Computed properties of Cs2Au2SeS5 (C2)

Cs2Au2SeS5 was built from KAuS3 (C2/c; itself a constructed crystal) by replacing 16.7% of the S by Se in an ordered pattern, then replacing K by Cs.

Method
VASP relaxed the cell in HSE06, with PBE PAW potentials (S, Se, Cs_sv, Au), a 450 eV cutoff, Gaussian smearing of 0.02 eV, 25% exact exchange screened at 0.2 1/Å, and energies, forces and stresses corrected to twice the k-points along each axis by r2SCAN's change. A copy was also relaxed with r2SCAN (VASP).

Computing times, on virtual CPUs of a shared Intel Xeon server
Method | k-points | One run
HSE06 (VASP) | 3×3×3 | 4.6 min on 12 CPUs
r2SCAN (VASP) | 5×5×4 | 5.3 min on 2 CPUs
TPSS (VASP) | 5×5×4 | 7 min on 2 CPUs
OFR2 (VASP) | 5×5×4 | 3.3 min on 4 CPUs
revM11 (VASP) | 3×3×2 | 5 min on 8 CPUs
One run is the wall time to compute the 10-atom cell from scratch, at fixed geometry with those k-points, plus any analysis of its bands, orbitals and charges, which differs between methods. Semilocal runs correct the energies, forces and stresses of HSE06 (VASP) for a coarse k-mesh, and a single run's time leaves them out.

The formation energy's elemental references include the S8 molecule. The HSE06 k-mesh is coarse, which can put its gap about 0.05 eV off.

Structure
The crystal is monoclinic (C2). Its primitive cell in extended XYZ format, in Å:
10
Lattice="3.2108 -7.0728 -0.1696 3.2108 7.0728 -0.1696 -2.0278 0 7.408" pbc="T T T"
Se 1.69 4.407 5.386
S 2.704 -4.498 1.682
S 0.776 1.357 2.919
S 3.559 -1.317 4.076
S 4.631 1.357 0.445
S -0.179 -1.317 6.697
Cs 1.69 -5.174 5.386
Cs 2.704 5.144 1.682
Au 1.69 -1.24 5.386
Au 2.704 1.282 1.682

Properties
Property | Method and value
Band gap (eV) | HSE06 gives 2.90, r2SCAN gives 2.13
Formation energy (eV/atom) | HSE06 gives −0.541, r2SCAN gives −0.601
Volume per atom (Å³) | HSE06 gives 33.16, r2SCAN gives 30.54
Harmonic-mean electron mass (m_e) | r2SCAN gives 0.619

revM11 typically makes a semiconductor's gap 4.3 eV too wide. The hybrid revM11 in the program VASP disagrees on the band gap, giving 7.68 eV. PBEsol in the program Quantum ESPRESSO disagrees on the volume per atom, giving 28.01 Å³. The machine-learned potential MACE-MPA-0+D3(BJ) has no result, as it relaxes the parent to another structure.